Relaxed surfaces of SiBeP2 (Pna21)

Miller indices refer to the conventional cell with roughly a = 6.2 Å, b = 7.2 Å, c = 17.8 Å. A slab's termination, or an adsorbate's site, needn't be the most stable one. Unless it was free, the lattice is the bulk crystal's, which may come from another functional.

A (010) slab (24 Be, 48 P and 24 Si atoms), relaxed in r2SCAN:
96
Lattice="6.2438 0 0 0 17.7584 0 0 0 26.4681" pbc="T T F"
P 5.846 3.684 6.659
P 5.565 9.645 6.67
P 3.725 0.725 6.782
P 3.573 12.525 6.793
P 1.505 15.611 6.762
P 1.52 6.695 6.869
Si 4.005 2.857 7.325
Be 5.904 5.685 7.266
Be 5.488 11.652 7.288
Si 3.319 14.665 7.316
Be 1.862 17.599 7.332
Si 1.14 8.793 7.374
Be 0.462 2.991 8.626
Be 4.727 8.913 8.612
Be 0.599 14.821 8.65
Si 4.672 0.022 8.68
P 0.547 0.824 8.68
P 2.52 3.713 8.728
Si 2.585 5.972 8.703
P 4.703 6.723 8.669
Si 2.599 11.852 8.689
P 0.494 12.653 8.675
P 4.781 15.515 8.738
P 2.659 9.604 8.769
P 5.748 9.615 10.449
Si 1.566 0.036 10.538
Be 3.626 2.979 10.521
P 5.689 3.683 10.454
Si 5.724 5.936 10.531
Si 5.718 11.873 10.537
Be 3.662 14.804 10.526
P 1.598 15.523 10.471
P 3.686 0.81 10.563
P 1.592 6.711 10.594
Be 1.561 8.902 10.555
P 3.598 12.634 10.568
Be 4.696 0.025 12.319
Si 0.511 2.983 12.322
P 2.624 3.764 12.283
Be 2.61 5.935 12.34
Si 4.701 8.913 12.32
P 2.587 9.699 12.292
Be 2.605 11.865 12.33
Si 0.543 14.813 12.331
P 4.677 15.592 12.277
P 0.499 0.729 12.394
P 4.665 6.643 12.379
P 0.554 12.563 12.387
Be 1.574 0.025 14.149
P 3.621 0.729 14.074
Si 3.633 2.983 14.146
Be 5.731 5.935 14.128
P 1.544 6.643 14.089
Si 1.579 8.913 14.148
Be 5.727 11.865 14.138
P 3.676 12.563 14.081
Si 3.665 14.813 14.137
P 5.746 3.764 14.185
P 5.709 9.699 14.176
P 1.555 15.592 14.191
Si 4.688 0.036 15.93
P 0.564 0.81 15.905
Be 0.505 2.979 15.947
Si 2.602 5.936 15.937
P 4.714 6.711 15.874
Be 4.683 8.902 15.913
Si 2.596 11.873 15.931
P 0.476 12.634 15.9
Be 0.54 14.804 15.942
P 2.567 3.683 16.014
P 2.626 9.615 16.019
P 4.72 15.523 15.997
P 5.642 3.713 17.741
P 5.781 9.604 17.699
P 1.659 15.515 17.73
Si 1.55 0.022 17.788
P 3.669 0.824 17.788
Be 3.584 2.991 17.842
Si 5.707 5.972 17.765
P 1.581 6.723 17.799
Si 5.721 11.852 17.779
P 3.616 12.653 17.793
Be 3.721 14.821 17.818
Be 1.605 8.913 17.856
Si 0.883 2.857 19.143
Si 4.262 8.793 19.094
Be 4.984 17.599 19.137
Be 2.782 5.685 19.202
Be 2.366 11.652 19.18
Si 0.197 14.665 19.152
P 4.642 6.695 19.599
P 0.603 0.725 19.686
P 0.452 12.525 19.675
P 4.627 15.611 19.706
P 2.724 3.684 19.809
P 2.443 9.645 19.798

A (011) slab (24 Be, 48 P and 24 Si atoms), relaxed in r2SCAN with the first 36 atoms held:
96
Lattice="6.2438 0 0 0 19.1714 0 0 0 26.8927" pbc="T T F"
Si 3.643 7.847 11.107
Si 5.723 17.433 11.107
P 4.648 2.376 11.33
P 4.717 11.962 11.33
Si 0.513 1.672 11.67
Si 2.609 11.258 11.67
P 3.609 5.738 11.908
P 5.757 15.324 11.908
Be 1.558 5.107 12.227
Be 1.564 14.693 12.227
P 2.572 9.191 12.563
P 0.55 18.776 12.563
Be 0.516 8.527 12.78
Be 2.606 18.113 12.78
P 1.526 3.093 13.094
P 1.596 12.679 13.094
Si 3.635 2.352 13.341
Si 5.731 11.938 13.341
P 0.537 6.501 13.551
P 2.585 16.087 13.551
Si 4.667 5.792 13.894
Si 4.699 15.378 13.894
P 3.672 0.249 14.146
P 5.694 9.835 14.146
Be 3.638 9.208 14.453
Be 5.727 18.793 14.453
P 4.692 3.707 14.79
P 4.674 13.293 14.79
Be 0.508 3.039 15.015
Be 2.614 12.624 15.015
P 3.659 7.219 15.315
P 5.706 16.804 15.315
Si 1.545 6.472 15.564
Si 1.577 16.057 15.564
P 0.489 1.008 15.786
P 2.632 10.593 15.786
P 0.293 4.365 7.014
P 2.829 13.95 7.014
P 5.9 6.532 7.315
P 3.466 16.117 7.315
Si 4.874 3.087 7.774
Si 4.492 12.673 7.774
P 4.61 0.983 7.853
P 4.756 10.569 7.853
Be 3.956 6.441 8.134
Be 5.41 16.027 8.134
Be 0.221 0.388 8.61
Be 2.901 9.974 8.61
P 3.492 4.506 8.653
P 5.874 14.091 8.653
Si 1.401 3.798 8.943
Si 1.721 13.383 8.943
P 2.663 7.872 9.038
P 0.459 17.458 9.038
Si 0.519 7.066 9.354
Si 2.603 16.651 9.354
P 1.567 1.645 9.636
P 1.555 11.231 9.636
Be 3.67 1.017 9.884
Be 5.696 10.603 9.884
P 0.461 5.115 10.444
P 2.661 14.701 10.444
Be 4.668 4.425 10.595
Be 4.697 14.01 10.595
P 5.766 8.58 10.745
P 3.6 18.166 10.745
Si 2.578 0.298 16.129
Si 0.544 9.884 16.129
P 1.528 4.349 16.363
P 1.594 13.935 16.363
Be 3.601 3.728 16.672
Be 5.765 13.314 16.672
P 0.48 7.821 17.024
P 2.642 17.407 17.024
Be 4.63 7.257 17.325
Be 4.736 16.842 17.325
P 3.685 1.687 17.491
P 5.68 11.273 17.491
Si 5.794 0.885 17.868
Si 3.571 10.471 17.868
P 4.66 5.192 17.999
P 4.706 14.778 17.999
Si 0.458 4.345 18.394
Si 2.664 13.931 18.394
Be 1.945 7.576 18.579
Be 1.176 17.162 18.579
P 3.759 8.519 18.842
P 5.606 18.104 18.842
Be 2.515 2.326 19.09
Be 0.607 11.911 19.09
P 0.454 2.326 19.352
Si 3.175 4.433 19.428
P 2.668 11.912 19.352
Si 6.191 14.019 19.428
P 1.53 5.823 19.722
P 1.592 15.409 19.722

A (110) slab (36 Be, 72 P and 36 Si atoms), relaxed in r2SCAN with the first 60 atoms held:
144
Lattice="9.5482 0 0 0 17.7584 0 0 0 27.9394" pbc="T T F"
P 3.115 2.261 11.23
Be 3.081 8.877 11.193
P 3.027 11.069 11.187
Si 3.098 17.75 11.182
Be 5.14 2.965 11.576
P 5.19 5.137 11.595
Be 5.136 14.797 11.584
P 5.159 16.964 11.632
P 7.154 8.085 11.935
Be 7.177 5.918 11.983
Be 7.173 11.844 11.991
P 7.123 14.016 11.972
P 9.198 11.14 12.337
P 9.286 2.19 12.38
Si 9.215 8.871 12.385
Be 9.232 17.756 12.375
P 1.709 5.137 12.713
P 1.677 16.964 12.749
Be 1.735 2.965 12.76
Be 1.728 14.797 12.765
P 3.755 14.1 13.107
Si 3.772 5.917 13.161
P 3.71 8.172 13.152
Si 3.766 11.849 13.166
P 5.804 2.19 13.497
Be 5.817 17.756 13.55
Si 5.81 8.871 13.568
P 5.859 11.14 13.578
Si 7.87 2.97 13.942
P 7.809 5.221 13.939
Si 7.865 14.796 13.949
P 7.847 17.051 13.888
Si 0.365 5.917 14.342
Si 0.36 11.849 14.349
P 0.383 8.172 14.403
P 0.42 14.1 14.352
P 2.371 2.261 14.713
Be 2.412 8.877 14.741
Si 2.42 17.75 14.723
P 2.425 11.069 14.794
Si 4.463 2.97 15.125
Si 4.458 14.796 15.13
P 4.52 17.051 15.139
P 4.475 5.221 15.184
Be 6.502 5.918 15.526
P 6.553 8.085 15.543
Be 6.495 11.844 15.531
P 6.521 14.016 15.578
Be 8.546 8.877 15.916
P 8.492 11.069 15.911
Si 8.563 17.75 15.906
P 8.58 2.261 15.954
Be 1.057 2.965 16.3
P 1.107 5.137 16.319
Be 1.053 14.797 16.308
P 1.076 16.964 16.356
Be 3.094 5.918 16.707
P 3.071 8.085 16.659
Be 3.09 11.844 16.715
P 3.04 14.016 16.696
P 1.933 14.094 7.042
P 1.578 7.927 7.117
P 9.35 4.386 7.225
P 3.766 2.227 7.511
Be 0.02 14.2 7.502
P 3.657 10.98 7.62
Be 1.359 5.817 7.69
Be 1.809 12.041 7.667
P 5.794 5.194 7.861
P 5.905 17.072 7.859
Be 4.018 0.235 8.056
Si 3.295 8.874 8.097
Be 5.482 3.147 8.302
P 7.793 8.014 8.253
P 7.762 14.036 8.426
Be 5.861 15.079 8.4
Si 7.891 5.725 8.483
Si 7.781 11.777 8.513
P 0.324 2.569 8.693
Si 0.265 8.743 8.786
P 0.316 11.051 8.803
Be 0.421 0.314 9.052
Si 2.359 14.8 9.121
P 2.364 17.102 9.111
Si 2.541 2.955 9.158
P 2.45 5.184 9.319
Si 4.549 5.868 9.571
Si 4.421 11.791 9.585
P 4.461 14.068 9.606
P 4.533 8.111 9.713
Be 6.582 8.782 9.939
Si 6.431 17.741 9.883
P 6.467 2.264 9.968
P 6.468 10.979 10.091
Si 8.568 14.839 10.439
P 8.569 17.115 10.364
Si 8.518 3.043 10.457
P 8.561 5.253 10.559
Be 1.056 5.923 10.833
P 1.084 8.095 10.805
Be 1.019 11.836 10.802
P 1.07 14.021 10.823
Be 5.162 0.018 17.083
P 5.2 2.202 17.097
P 5.129 11.119 17.06
Si 5.139 8.827 17.156
Be 7.208 3 17.439
P 7.165 5.146 17.388
Be 7.144 14.809 17.521
P 7.148 16.981 17.467
P 9.154 14.055 17.824
Si 9.212 5.928 17.873
P 9.222 8.173 17.864
Si 9.183 11.778 17.95
P 1.748 2.119 18.22
P 1.745 11.116 18.283
Be 1.704 17.704 18.314
Si 1.786 8.833 18.41
P 3.749 5.219 18.636
P 3.75 17.043 18.608
Si 3.77 2.999 18.65
Si 3.86 14.755 18.707
Be 7.737 9.023 19.099
Si 5.807 11.809 19.145
P 5.927 14.082 19.137
Si 5.91 5.643 19.21
P 5.87 8.004 19.231
Si 0.271 3.243 19.353
P 7.883 2.281 19.499
Si 0.715 14.988 19.467
Si 7.897 17.695 19.477
P 7.886 11.057 19.603
Be 2.265 6.15 19.8
Be 2.725 12.022 19.908
P 0.288 5.315 19.974
P 0.455 17.081 20.032
Si 4.992 0.225 20.169
Be 6.32 3.545 20.229
Be 4.227 8.995 20.205
P 2.317 8.134 20.412
P 2.499 14.115 20.392
P 4.579 2.343 20.62
P 4.406 11.03 20.646
P 6.59 16.891 21.078

A (100) slab (24 Be, 48 P and 24 Si atoms), relaxed in r2SCAN:
96
Lattice="7.2238 0 0 0 17.7584 0 0 0 25.2341" pbc="T T F"
P 0.897 17.092 6.633
P 4.537 17.133 6.685
P 0.251 5.091 6.805
P 5.208 5.166 6.841
Be 0.814 3.134 7.33
Be 0.351 15.245 7.327
Si 5.326 15.227 7.296
Si 4.661 3.144 7.399
P 2.754 11.129 7.749
P 2.687 2.241 7.844
Si 2.659 17.628 7.822
P 6.283 11.153 7.922
Be 6.407 17.519 7.906
P 6.41 1.944 7.982
Be 2.718 9.16 8.319
Si 6.34 9.092 8.389
Si 0.763 5.811 8.892
Be 4.588 5.832 8.914
P 4.465 8.032 8.904
Si 1.01 11.785 8.891
Be 4.428 11.822 8.902
P 0.972 8.09 8.964
P 4.469 14.036 8.998
P 0.961 14.061 8.996
P 2.73 5.108 9.839
Be 2.718 2.938 9.976
Be 2.734 14.799 10.016
P 2.786 16.957 10.001
P 6.285 16.957 10.031
Si 6.335 2.908 10.072
P 6.237 5.172 10.133
Si 6.321 14.698 10.12
P 4.459 2.145 11.033
P 4.557 11.129 11.012
Si 0.936 17.694 11.031
P 0.986 2.206 11.072
Be 0.882 8.884 11.068
Si 4.498 8.863 11.068
P 0.847 11.071 11.065
Be 4.519 17.708 11.052
Si 2.702 5.877 12.001
Be 6.295 5.886 12.138
P 2.638 8.136 12.103
P 6.349 8.057 12.069
Si 2.707 11.815 12.088
Be 6.308 11.792 12.108
P 2.701 14.072 12.081
P 6.366 13.948 12.221
P 0.858 5.068 13.013
Be 0.916 2.913 13.127
Si 4.516 2.936 13.146
Be 0.929 14.766 13.097
P 4.586 17.015 13.131
P 4.523 5.193 13.153
Si 4.521 14.756 13.233
P 0.875 16.936 13.165
Be 6.342 0.005 14.166
P 6.376 2.192 14.17
P 2.667 2.25 14.222
Be 2.704 8.829 14.183
Si 6.287 8.815 14.203
P 2.765 11.024 14.201
P 6.238 11.085 14.162
Si 2.726 17.742 14.166
Si 0.903 5.819 15.115
P 0.986 14.052 15.101
Be 4.49 5.92 15.218
P 0.939 8.078 15.203
P 4.438 8.077 15.233
Si 0.889 11.788 15.162
Be 4.505 11.817 15.258
P 4.494 13.987 15.395
P 2.755 5.157 16.236
P 6.263 5.182 16.238
Be 2.796 2.942 16.332
Si 6.214 2.906 16.343
Be 2.636 14.712 16.32
Si 6.461 14.69 16.342
P 2.758 16.911 16.33
P 6.252 16.969 16.27
Si 0.884 0.213 16.845
Be 4.505 0.281 16.916
P 0.941 2.274 17.312
Be 0.817 8.64 17.328
P 0.814 10.824 17.253
Si 4.564 8.749 17.412
P 4.537 11.12 17.391
P 4.469 2.25 17.485
Si 2.563 12.023 17.835
Si 1.897 6.348 17.938
Be 6.873 6.366 17.907
Be 6.409 12.013 17.904
P 2.016 14.045 18.393
P 6.973 13.971 18.429
P 2.687 8.254 18.549
P 6.327 8.212 18.601
